Relaxed structures: P4/nmm LaOCl(001) on Pm-3m CsHgF3(100)

5 cells of LaOCl(001) on 4 of CsHgF3(100), with [2-10] along [010]; the film is strained by −0.2% and −0.2% in the plane and +0.5% along its normal. The learned potential PET-MAD placed the film on the substrate, for up to three pairs of terminations. DFT then relaxed up to 6 Å on each side of the interface, with the rest of the substrate held and the rest of the film rigid, and the same atoms of each slab alone.

The interface (30 Cl, 20 Cs, 60 F, 20 Hg, 30 La and 30 O atoms), relaxed in r2SCAN+rVV10:
190
Lattice="9.145 0 0 0 9.145 0 0 0 56" pbc="T T F"
F 2.279 2.288 7.065
F 6.851 2.288 7.065
F 2.279 6.86 7.065
F 6.851 6.86 7.065
Cs 4.567 4.571 7.276
Cs 9.14 4.571 7.276
Cs 4.567 9.143 7.276
Cs 9.14 9.143 7.276
Hg 2.284 2.289 9.309
Hg 6.856 2.289 9.309
Hg 2.284 6.862 9.309
Hg 6.856 6.862 9.309
F 2.279 0.001 9.361
F 6.851 0.001 9.361
F 4.57 2.275 9.359
F 9.142 2.275 9.359
F 2.279 4.574 9.361
F 6.851 4.574 9.361
F 4.57 6.847 9.359
F 9.142 6.847 9.359
F 2.284 2.283 11.599
F 6.857 2.283 11.599
Cs 4.569 4.569 11.649
Cs 9.141 4.569 11.649
F 2.284 6.856 11.599
F 6.857 6.856 11.599
Cs 4.569 9.142 11.649
Cs 9.141 9.142 11.649
F 2.286 0 13.886
F 6.859 0 13.886
F 0 2.286 13.886
Hg 2.286 2.286 13.886
F 4.572 2.286 13.886
Hg 6.859 2.286 13.886
F 2.286 4.572 13.886
F 6.859 4.572 13.886
F 0 6.859 13.886
Hg 2.286 6.859 13.886
F 4.572 6.859 13.886
Hg 6.859 6.859 13.886
Cs 0 0 16.173
Cs 4.572 0 16.173
F 2.286 2.286 16.173
F 6.859 2.286 16.173
Cs 0 4.572 16.173
Cs 4.572 4.572 16.173
F 2.286 6.859 16.173
F 6.859 6.859 16.173
F 2.286 0 18.459
F 6.859 0 18.459
F 0 2.286 18.459
Hg 2.286 2.286 18.459
F 4.572 2.286 18.459
Hg 6.859 2.286 18.459
F 2.286 4.572 18.459
F 6.859 4.572 18.459
F 0 6.859 18.459
Hg 2.286 6.859 18.459
F 4.572 6.859 18.459
Hg 6.859 6.859 18.459
Cs 0 0 20.745
Cs 4.572 0 20.745
F 2.286 2.286 20.745
F 6.859 2.286 20.745
Cs 0 4.572 20.745
Cs 4.572 4.572 20.745
F 2.286 6.859 20.745
F 6.859 6.859 20.745
F 2.286 0 23.032
F 6.859 0 23.032
F 0 2.286 23.032
Hg 2.286 2.286 23.032
F 4.572 2.286 23.032
Hg 6.859 2.286 23.032
F 2.286 4.572 23.032
F 6.859 4.572 23.032
F 0 6.859 23.032
Hg 2.286 6.859 23.032
F 4.572 6.859 23.032
Hg 6.859 6.859 23.032
Cs 9.141 9.092 24.927
Cs 4.51 0.054 25.081
Cs 0.026 4.585 25.172
F 6.586 2.492 25.299
F 2.553 2.551 25.31
F 2.252 6.604 25.308
F 7.03 6.612 25.459
Cs 4.61 4.682 25.636
F 0.018 2.223 26.616
F 6.828 9.074 26.562
F 2.224 9.034 26.653
Hg 7.063 1.863 27.517
Hg 1.976 2.067 27.512
Hg 1.838 7.18 27.579
Hg 7.291 7.189 27.644
F 1.57 5.232 28.302
F 9.072 8.668 28.409
F 3.792 1.637 28.52
F 7.123 3.724 28.526
F 5.241 7.088 28.528
Cl 6.351 0.683 29.718
Cl 0.744 2.525 29.736
Cl 4.342 4.376 29.696
Cl 8.125 6.171 29.705
Cl 2.646 8.073 29.841
La 3.556 1.655 31.034
La 7.142 3.466 31.031
La 1.734 5.255 31.029
La 5.324 7.077 31.005
La 9.025 8.935 31.019
O 8.097 1.623 32.244
O 9.008 4.376 32.211
O 0.783 7.099 32.237
O 7.192 8.011 32.228
O 4.453 8.941 32.238
O 1.697 0.717 32.255
O 5.355 2.536 32.271
O 2.603 3.456 32.276
O 6.267 5.279 32.255
O 3.519 6.191 32.279
La 6.278 0.689 33.46
La 0.769 2.535 33.463
La 4.439 4.369 33.489
La 8.104 6.199 33.46
La 2.611 8.035 33.461
Cl 3.525 1.622 34.806
Cl 7.183 3.451 34.806
Cl 1.696 5.28 34.806
Cl 5.354 7.109 34.806
Cl 9.012 8.938 34.806
Cl 6.267 0.707 36.617
Cl 0.78 2.536 36.617
Cl 4.438 4.365 36.617
Cl 8.096 6.194 36.617
Cl 2.609 8.023 36.617
La 3.523 1.622 37.954
La 7.181 3.451 37.954
La 1.694 5.28 37.954
La 5.352 7.109 37.954
La 9.01 8.938 37.954
O 1.693 0.708 39.172
O 8.098 1.623 39.173
O 5.351 2.536 39.172
O 2.611 3.452 39.173
O 9.009 4.365 39.172
O 6.269 5.281 39.173
O 3.522 6.194 39.172
O 0.781 7.11 39.173
O 7.18 8.024 39.172
O 4.439 8.939 39.173
La 6.269 0.709 40.39
La 0.782 2.538 40.39
La 4.44 4.367 40.39
La 8.098 6.196 40.39
La 2.611 8.025 40.39
Cl 3.525 1.622 41.727
Cl 7.183 3.451 41.727
Cl 1.696 5.28 41.727
Cl 5.354 7.109 41.727
Cl 9.012 8.938 41.727
Cl 6.267 0.707 43.539
Cl 0.78 2.536 43.539
Cl 4.438 4.365 43.539
Cl 8.096 6.194 43.539
Cl 2.609 8.023 43.539
La 3.526 1.624 44.892
La 7.184 3.453 44.892
La 1.697 5.282 44.892
La 5.355 7.111 44.892
La 9.013 8.94 44.892
O 1.698 0.708 46.104
O 8.1 1.622 46.107
O 5.356 2.537 46.104
O 2.613 3.451 46.107
O 9.014 4.366 46.104
O 6.271 5.28 46.107
O 3.527 6.195 46.104
O 0.784 7.109 46.107
O 7.185 8.024 46.104
O 4.442 8.938 46.107
La 6.271 0.71 47.322
La 0.784 2.539 47.322
La 4.442 4.368 47.322
La 8.1 6.197 47.322
La 2.613 8.026 47.322
Cl 3.522 1.619 48.739
Cl 7.181 3.449 48.739
Cl 1.694 5.278 48.739
Cl 5.352 7.107 48.739
Cl 9.01 8.936 48.739

The strained slab of P4/nmm LaOCl(001) alone (30 Cl, 30 La and 30 O atoms), relaxed in r2SCAN+rVV10:
90
Lattice="9.145 0 0 0 9.145 0 0 0 33.6" pbc="T T F"
Cl 6.252 0.712 7.258
Cl 0.766 2.54 7.257
Cl 4.423 4.369 7.258
Cl 8.081 6.198 7.258
Cl 2.595 8.026 7.258
La 3.51 1.628 8.661
La 7.167 3.457 8.661
La 1.681 5.285 8.66
La 5.338 7.115 8.661
La 8.996 8.944 8.661
O 1.681 0.712 9.878
O 8.082 1.627 9.878
O 5.339 2.541 9.878
O 2.595 3.456 9.878
O 8.997 4.37 9.878
O 6.253 5.285 9.878
O 3.51 6.199 9.878
O 0.766 7.114 9.879
O 7.168 8.029 9.878
O 4.424 8.942 9.879
La 6.253 0.713 11.096
La 0.766 2.542 11.095
La 4.424 4.371 11.095
La 8.082 6.2 11.095
La 2.594 8.029 11.095
Cl 3.509 1.626 12.434
Cl 7.167 3.455 12.434
Cl 1.68 5.284 12.434
Cl 5.338 7.113 12.434
Cl 8.996 8.942 12.434
Cl 6.251 0.712 14.246
Cl 0.764 2.541 14.246
Cl 4.422 4.37 14.246
Cl 8.08 6.199 14.246
Cl 2.593 8.027 14.246
La 3.507 1.627 15.583
La 7.165 3.455 15.583
La 1.678 5.285 15.583
La 5.336 7.114 15.583
La 8.994 8.943 15.583
O 1.677 0.712 16.801
O 8.081 1.627 16.801
O 5.335 2.541 16.801
O 2.594 3.456 16.801
O 8.993 4.37 16.801
O 6.252 5.285 16.801
O 3.506 6.199 16.801
O 0.765 7.114 16.801
O 7.164 8.028 16.801
O 4.423 8.943 16.801
La 6.252 0.713 18.019
La 0.765 2.542 18.019
La 4.423 4.371 18.019
La 8.081 6.2 18.019
La 2.594 8.029 18.019
Cl 3.509 1.626 19.356
Cl 7.167 3.455 19.356
Cl 1.68 5.284 19.356
Cl 5.338 7.113 19.356
Cl 8.996 8.942 19.356
Cl 6.251 0.712 21.167
Cl 0.764 2.541 21.167
Cl 4.422 4.37 21.167
Cl 8.08 6.199 21.167
Cl 2.593 8.027 21.167
La 3.509 1.628 22.52
La 7.167 3.457 22.52
La 1.68 5.286 22.52
La 5.338 7.115 22.52
La 8.996 8.944 22.52
O 1.682 0.712 23.733
O 8.083 1.626 23.736
O 5.34 2.541 23.733
O 2.596 3.455 23.736
O 8.998 4.37 23.733
O 6.254 5.284 23.736
O 3.511 6.199 23.733
O 0.767 7.113 23.736
O 7.169 8.028 23.733
O 4.425 8.942 23.736
La 6.254 0.714 24.951
La 0.767 2.543 24.951
La 4.425 4.372 24.951
La 8.083 6.201 24.951
La 2.596 8.03 24.951
Cl 3.506 1.624 26.368
Cl 7.164 3.453 26.368
Cl 1.677 5.282 26.368
Cl 5.335 7.111 26.368
Cl 8.993 8.94 26.368

The interface (30 Cl, 20 Cs, 60 F, 20 Hg, 30 La and 30 O atoms), relaxed in r2SCAN+rVV10:
190
Lattice="9.145 0 0 0 9.145 0 0 0 56" pbc="T T F"
F 2.281 0 6.792
F 6.853 0 6.792
Hg 2.282 2.286 6.78
F 4.571 2.28 6.798
Hg 6.855 2.286 6.78
F 9.143 2.28 6.798
F 2.281 4.573 6.792
F 6.853 4.573 6.792
Hg 2.282 6.859 6.78
F 4.571 6.853 6.798
Hg 6.855 6.859 6.78
F 9.143 6.853 6.798
Cs 4.569 4.569 9.035
Cs 9.141 4.569 9.035
Cs 4.569 9.142 9.035
Cs 9.141 9.142 9.035
F 2.284 2.28 9.1
F 6.857 2.28 9.1
F 2.284 6.853 9.1
F 6.857 6.853 9.1
F 2.286 0 11.373
F 6.859 0 11.373
F 0 2.286 11.373
Hg 2.286 2.286 11.373
F 4.572 2.286 11.373
Hg 6.859 2.286 11.373
F 2.286 4.572 11.373
F 6.859 4.572 11.373
F 0 6.859 11.373
Hg 2.286 6.859 11.373
F 4.572 6.859 11.373
Hg 6.859 6.859 11.373
Cs 0 0 13.659
Cs 4.572 0 13.659
F 2.286 2.286 13.659
F 6.859 2.286 13.659
Cs 0 4.572 13.659
Cs 4.572 4.572 13.659
F 2.286 6.859 13.659
F 6.859 6.859 13.659
F 2.286 0 15.945
F 6.859 0 15.945
F 0 2.286 15.945
Hg 2.286 2.286 15.945
F 4.572 2.286 15.945
Hg 6.859 2.286 15.945
F 2.286 4.572 15.945
F 6.859 4.572 15.945
F 0 6.859 15.945
Hg 2.286 6.859 15.945
F 4.572 6.859 15.945
Hg 6.859 6.859 15.945
Cs 0 0 18.231
Cs 4.572 0 18.231
F 2.286 2.286 18.231
F 6.859 2.286 18.231
Cs 0 4.572 18.231
Cs 4.572 4.572 18.231
F 2.286 6.859 18.231
F 6.859 6.859 18.231
F 2.286 0 20.518
F 6.859 0 20.518
F 0 2.286 20.518
Hg 2.286 2.286 20.518
F 4.572 2.286 20.518
Hg 6.859 2.286 20.518
F 2.286 4.572 20.518
F 6.859 4.572 20.518
F 0 6.859 20.518
Hg 2.286 6.859 20.518
F 4.572 6.859 20.518
Hg 6.859 6.859 20.518
Cs 4.573 4.569 22.737
Cs 4.574 9.141 22.718
Cs 9.142 9.141 22.737
F 2.253 2.293 22.791
F 6.867 2.311 22.793
Cs 9.142 4.569 22.762
F 2.276 6.821 22.791
F 6.888 6.846 22.793
F 6.903 0.019 24.901
F 4.544 2.325 24.894
F 4.601 6.808 24.899
F 2.241 9.108 24.891
Hg 2.258 2.252 25.068
Hg 6.831 2.303 25.076
F 9.112 2.323 25.052
F 2.235 4.537 25.051
F 6.901 4.593 25.054
F 0.024 6.801 25.051
Hg 2.309 6.826 25.071
Hg 6.881 6.876 25.079
Cs 4.57 9.139 26.876
Cs 4.566 4.561 27.04
Cs 0.002 9.128 27.038
Cs 9.141 4.565 27.127
F 2.231 2.078 27.286
F 6.657 2.329 27.299
F 2.474 6.798 27.292
F 6.91 7.039 27.306
Cl 8.285 1.735 30.15
Cl 2.732 3.632 30.148
Cl 6.396 5.327 30.147
Cl 0.835 7.215 30.145
Cl 4.558 9.046 30.219
La 1.812 0.827 31.542
La 5.486 2.653 31.538
La 3.636 6.298 31.541
La 7.311 8.122 31.537
La 9.134 4.475 31.571
O 6.397 0.816 32.75
O 3.648 1.738 32.751
O 0.909 2.646 32.769
O 7.305 3.554 32.768
O 4.562 4.475 32.76
O 1.817 5.396 32.77
O 8.213 6.304 32.769
O 5.475 7.212 32.751
O 2.725 8.134 32.752
O 9.133 9.047 32.76
La 8.218 1.725 33.981
La 2.739 3.56 33.982
La 6.384 5.39 33.982
La 0.903 7.224 33.983
La 4.562 9.048 33.961
Cl 1.818 0.817 35.31
Cl 5.476 2.646 35.31
Cl 9.134 4.475 35.31
Cl 3.647 6.304 35.31
Cl 7.305 8.133 35.31
Cl 8.218 1.731 37.121
Cl 2.731 3.56 37.121
Cl 6.389 5.389 37.121
Cl 0.902 7.218 37.121
Cl 4.56 9.047 37.121
La 1.816 0.817 38.458
La 5.474 2.646 38.458
La 9.132 4.475 38.458
La 3.645 6.304 38.458
La 7.303 8.133 38.458
O 6.39 0.818 39.677
O 3.644 1.731 39.677
O 0.903 2.647 39.677
O 7.302 3.56 39.677
O 4.561 4.476 39.677
O 1.815 5.389 39.677
O 8.219 6.305 39.677
O 5.473 7.218 39.677
O 2.732 8.134 39.677
O 9.131 9.047 39.677
La 8.219 1.733 40.894
La 2.732 3.562 40.894
La 6.39 5.391 40.894
La 0.903 7.22 40.894
La 4.561 9.049 40.894
Cl 1.818 0.817 42.232
Cl 5.476 2.646 42.232
Cl 9.134 4.475 42.232
Cl 3.647 6.304 42.232
Cl 7.305 8.133 42.232
Cl 8.218 1.731 44.043
Cl 2.731 3.56 44.043
Cl 6.389 5.389 44.043
Cl 0.902 7.218 44.043
Cl 4.56 9.047 44.043
La 1.818 0.818 45.396
La 5.476 2.647 45.396
La 9.134 4.476 45.396
La 3.647 6.305 45.396
La 7.305 8.134 45.396
O 6.392 0.816 46.612
O 3.649 1.731 46.608
O 0.905 2.645 46.612
O 7.307 3.56 46.608
O 4.563 4.474 46.612
O 1.82 5.389 46.608
O 8.221 6.303 46.612
O 5.478 7.218 46.608
O 2.734 8.132 46.612
O 9.136 9.047 46.608
La 8.221 1.733 47.826
La 2.734 3.562 47.826
La 6.392 5.391 47.826
La 0.905 7.22 47.826
La 4.563 9.049 47.826
Cl 1.815 0.814 49.243
Cl 5.473 2.643 49.243
Cl 9.131 4.472 49.243
Cl 3.644 6.301 49.243
Cl 7.302 8.13 49.243
